Relaxed crystal structures

Ba4Sr(O2)5 (I4/m), relaxed in r2SCAN:
{"group": "I4/m", "cell": {"a": 8.399, "c": 6.832}, "sites": [["Sr", "2a", 0, 0, 0], ["Ba", "8h", 0.2007, 0.4008, 0], ["O", "4e", 0, 0, 0.3912], ["O", "16i", 0.288, 0.0948, 0.1084]]}

Sr7PbO8 (Fm-3m), relaxed in r2SCAN:
{"group": "Fm-3m", "cell": {"a": 10.331}, "sites": [["Sr", "24d", 0, 0.25, 0.25], ["Sr", "4b", 0.5, 0.5, 0.5], ["Pb", "4a", 0, 0, 0], ["O", "8c", 0.25, 0.25, 0.25], ["O", "24e", 0.2542, 0, 0]]}

SrCu2HfO4 (P2/c), relaxed in r2SCAN:
{"group": "P2/c", "cell": {"a": 6.097, "b": 7.227, "c": 5.926, "beta": 109.52}, "sites": [["Hf", "2e", 0, 0.1182, 0.25], ["Sr", "2e", 0, 0.6221, 0.25], ["Cu", "2f", 0.5, 0.9128, 0.25], ["Cu", "2f", 0.5, 0.3155, 0.25], ["O", "4g", 0.1813, 0.0957, 0.6247], ["O", "4g", 0.1902, 0.6719, 0.6839]]}

Sr7HgO8 (Fm-3m), relaxed in r2SCAN:
{"group": "Fm-3m", "cell": {"a": 10.244}, "sites": [["Sr", "4a", 0, 0, 0], ["Sr", "24d", 0, 0.25, 0.25], ["Hg", "4b", 0.5, 0.5, 0.5], ["O", "8c", 0.25, 0.25, 0.25], ["O", "24e", 0.2469, 0, 0]]}

Sr26HgO27 (Fm-3m), no spin, relaxed in r2SCAN:
{"group": "Fm-3m", "cell": {"a": 15.446}, "sites": [["Sr", "24e", 0.3337, 0, 0], ["Sr", "32f", 0.3333, 0.3333, 0.3333], ["Sr", "48h", 0, 0.1655, 0.1655], ["Hg", "4a", 0, 0, 0], ["O", "4b", 0.5, 0.5, 0.5], ["O", "24e", 0.168, 0, 0], ["O", "32f", 0.1665, 0.1665, 0.1665], ["O", "48i", 0.5, 0.1666, 0.1666]]}

Ba6SrO7 (R-3), relaxed in r2SCAN:
{"group": "R-3", "cell": {"a": 10.272, "c": 9.513}, "sites": [["Sr", "3a", 0, 0, 0], ["Ba", "18f", 0.4279, 0.1439, 0.0028], ["O", "3b", 0, 0, 0.5], ["O", "18f", 0.0461, 0.2294, 0.161]]}

Sr27O26Te (Fm-3m), relaxed in r2SCAN:
{"group": "Fm-3m", "cell": {"a": 15.694}, "sites": [["Te", "4a", 0, 0, 0], ["O", "24e", 0.3378, 0, 0], ["O", "32f", 0.3337, 0.3337, 0.3337], ["O", "48h", 0, 0.1699, 0.1699], ["Sr", "4b", 0.5, 0.5, 0.5], ["Sr", "24e", 0.1856, 0, 0], ["Sr", "32f", 0.1662, 0.1662, 0.1662], ["Sr", "48i", 0.5, 0.1672, 0.1672]]}

Sr27OTe26 (Fm-3m), no spin, relaxed in r2SCAN:
{"group": "Fm-3m", "cell": {"a": 19.977}, "sites": [["O", "4a", 0, 0, 0], ["Te", "24e", 0.3296, 0, 0], ["Te", "32f", 0.3332, 0.3332, 0.3332], ["Te", "48h", 0, 0.1652, 0.1652], ["Sr", "4b", 0.5, 0.5, 0.5], ["Sr", "24e", 0.1489, 0, 0], ["Sr", "32f", 0.1667, 0.1667, 0.1667], ["Sr", "48i", 0.5, 0.166, 0.166]]}
